Relaxed structures: I41/amd YSi2(001) on Pm-3m CuAu3(100)

1 cell of YSi2(001) on 1 of CuAu3(100), with [100] along [010]; the film is strained by +1.2% and +1.2% in the plane and −1.7% along its normal. The learned potential PET-MAD placed the film on the substrate, for up to three pairs of terminations. DFT then relaxed up to 6 Å on each side of the interface, with the rest of the substrate held and the rest of the film rigid, and the same atoms of each slab alone.

The interface (9 Au, 3 Cu, 8 Si and 4 Y atoms), relaxed in r2SCAN+rVV10:
24
Lattice="3.9988 0 0 0 3.9988 0 0 0 38.4" pbc="T T F"
Au 0.001 1.996 7.143
Au 2 3.995 7.141
Cu 0 0.001 9.082
Au 1.999 1.998 9.123
Au 0.001 1.999 11.112
Au 2 3.998 11.111
Au 2.001 1.999 13.116
Cu 0.001 3.998 13.128
Au 0.002 1.999 15.14
Au 2.001 3.998 15.09
Au 2.002 1.999 17.183
Cu 0.002 3.998 17.164
Si 2.001 3.998 18.527
Y 0.002 1.999 19.731
Si 2.002 3.998 20.842
Si 0.003 0 22.124
Y 2.003 2 23.337
Si 0.002 0 24.512
Si 0.009 2.001 25.725
Y 2.006 0.001 26.839
Si 0.003 1.999 28.023
Si 2.001 2 29.244
Y 0 3.997 30.444
Si 1.996 1.995 31.524

The slab of Pm-3m CuAu3(100) alone (9 Au and 3 Cu atoms), relaxed in r2SCAN+rVV10:
12
Lattice="3.9988 0 0 0 3.9988 0 0 0 23.04" pbc="T T F"
Au 0.001 1.996 6.506
Au 2 3.995 6.504
Cu 0 0.001 8.445
Au 1.999 1.998 8.486
Au 0.001 1.999 10.475
Au 2 3.998 10.474
Cu 0.001 0.001 12.484
Au 2.001 1.999 12.477
Au 2.001 0 14.481
Au 0.002 1.999 14.482
Cu 0.002 0.001 16.312
Au 2.002 2 16.514

The strained slab of I41/amd YSi2(001) alone (8 Si and 4 Y atoms), relaxed in r2SCAN+rVV10:
12
Lattice="3.9988 0 0 0 3.9988 0 0 0 25.92" pbc="T T F"
Si 2.003 0 6.577
Y 0.004 2 7.66
Si 2.004 0.002 8.839
Si 0.005 0 10.085
Y 2.005 2 11.281
Si 0.004 0.001 12.349
Si 0.011 2.002 13.562
Y 2.008 0.001 14.676
Si 0.006 2 15.86
Si 2.004 2.001 17.081
Y 0.002 3.997 18.281
Si 1.999 1.996 19.361

The interface (9 Au, 3 Cu, 8 Si and 4 Y atoms), relaxed in r2SCAN+rVV10:
24
Lattice="3.9988 0 0 0 3.9988 0 0 0 38.4" pbc="T T F"
Au 2.002 1.996 7
Cu 0.001 0.002 7.229
Au 1.999 0.001 9.059
Au 3.997 2 9.058
Cu 3.994 0.002 11.059
Au 2 2 11.078
Au 1.999 0.002 13.074
Au 0 2.001 13.069
Cu 0 0.002 15.04
Au 1.999 2.002 15.073
Au 1.999 0.003 17.1
Au 0 2.003 17.157
Si 0 0.004 18.607
Y 2 2.003 19.788
Si 0 0.003 20.886
Si 2 0.009 22.167
Y 0.001 2.009 23.345
Si 1.999 0.011 24.526
Si 2.006 2.012 25.738
Y 0.005 0.012 26.853
Si 2.001 2.01 28.036
Si 0 2.011 29.257
Y 1.997 0.009 30.457
Si 3.994 2.006 31.538

The slab of Pm-3m CuAu3(100) alone (9 Au and 3 Cu atoms), relaxed in r2SCAN+rVV10:
12
Lattice="3.9988 0 0 0 3.9988 0 0 0 23.04" pbc="T T F"
Au 2.002 1.996 6.504
Cu 0.001 0.002 6.733
Au 1.999 0.001 8.563
Au 3.997 2 8.562
Cu 3.994 0.002 10.563
Au 2 2 10.582
Au 1.998 0 12.569
Au 0 2 12.57
Cu 0 0.003 14.599
Au 1.999 2.001 14.557
Au 2.004 0.003 16.536
Au 0.004 2.004 16.536
